Relaxed crystal structures

InSeCl (R3m), relaxed in r2SCAN+rVV10:
{"group": "R3m", "cell": {"a": 3.898, "c": 18.201}, "sites": [["In", "3a", 0, 0, 0], ["Se", "3a", 0, 0, 0.26], ["Cl", "3a", 0, 0, 0.7573]]}

Tl3SeCl (Cmcm), relaxed in r2SCAN+rVV10:
{"group": "Cmcm", "cell": {"a": 4.307, "b": 12.235, "c": 12.254}, "sites": [["Se", "4a", 0, 0, 0], ["Cl", "4c", 0, 0.2337, 0.25], ["Tl", "4c", 0, 0.9141, 0.25], ["Tl", "8f", 0, 0.661, 0.0555]]}

Tl3SeCl (R3c), relaxed in r2SCAN+rVV10:
{"group": "R3c", "cell": {"a": 7.775, "c": 19.27}, "sites": [["Se", "6a", 0, 0, 0], ["Cl", "6a", 0, 0, 0.286], ["Tl", "18b", 0.0035, 0.2619, 0.1471]]}

Tl4SeCl2 (Cc), relaxed in r2SCAN+rVV10:
{"group": "Cc", "cell": {"a": 9.351, "b": 13.539, "c": 8.17, "beta": 125.33}, "sites": [["Se", "4a", 0.9375, 0.1927, 0.375], ["Cl", "4a", 0.3202, 0.0605, 0.1095], ["Cl", "4a", 0.7619, 0.8824, 0.2571], ["Tl", "4a", 0.0137, -0.0043, 0.1384], ["Tl", "4a", 0.6147, 0.2486, 0.3607], ["Tl", "4a", 0.815, 0.6843, 0.4941], ["Tl", "4a", 0.5873, 0.0813, -0.0025]]}

Tl3SeCl (P3m1), relaxed in r2SCAN+rVV10:
{"group": "P3m1", "cell": {"a": 5.289, "c": 6.661}, "sites": [["Tl", "1a", 0, 0, 0], ["Se", "1b", "1/3", "2/3", 0.1924], ["Tl", "1b", "1/3", "2/3", 0.6873], ["Cl", "1c", "2/3", "1/3", 0.7757], ["Tl", "1c", "2/3", "1/3", 0.2962]]}

Cd7Se6Cl2 (Pm), relaxed in r2SCAN+rVV10:
{"group": "Pm", "cell": {"a": 10.455, "b": 4.298, "c": 10.336, "beta": 111.11}, "sites": [["Cd", "1a", 0.25, 0, 0.75], ["Cd", "1a", 0.5188, 0, 0.5152], ["Cd", "1a", 0.7527, 0, 0.2678], ["Cd", "1b", 0.37, 0.5, 0.1205], ["Cd", "1b", 0.6401, 0.5, 0.8761], ["Cd", "1b", 0.9242, 0.5, 0.6504], ["Cd", "1b", 0.1381, 0.5, 0.3658], ["Cl", "1b", 0.1297, 0.5, 0.1206], ["Cl", "1a", 0.7621, 0, 0.0128], ["Se", "1b", 0.3933, 0.5, 0.8767], ["Se", "1b", 0.6572, 0.5, 0.634], ["Se", "1b", 0.8896, 0.5, 0.3774], ["Se", "1a", 0.4988, 0, 0.252], ["Se", "1a", 0.0226, 0, 0.7915], ["Se", "1a", 0.2623, 0, 0.4983]]}

In4SeCl2 (Cc), relaxed in r2SCAN+rVV10:
{"group": "Cc", "cell": {"a": 9.019, "b": 13.983, "c": 7.338, "beta": 123.8}, "sites": [["Se", "4a", 0.9375, 0.1895, 0.375], ["Cl", "4a", 0.1412, 0.0704, -0.0196], ["Cl", "4a", 0.7465, 0.8073, 0.2502], ["In", "4a", -0.1343, 0.0288, 0.0533], ["In", "4a", 0.5617, 0.1854, 0.2422], ["In", "4a", 0.8346, 0.6743, 0.5592], ["In", "4a", 0.4359, -0.0074, -0.1095]]}

RhSeCl (P63mc), relaxed in r2SCAN+rVV10:
{"group": "P6_3mc", "cell": {"a": 3.499, "c": 11.646}, "sites": [["Rh", "2b", "1/3", "2/3", 0], ["Se", "2b", "2/3", "1/3", 0.111], ["Cl", "2a", 0, 0, 0.8702]]}
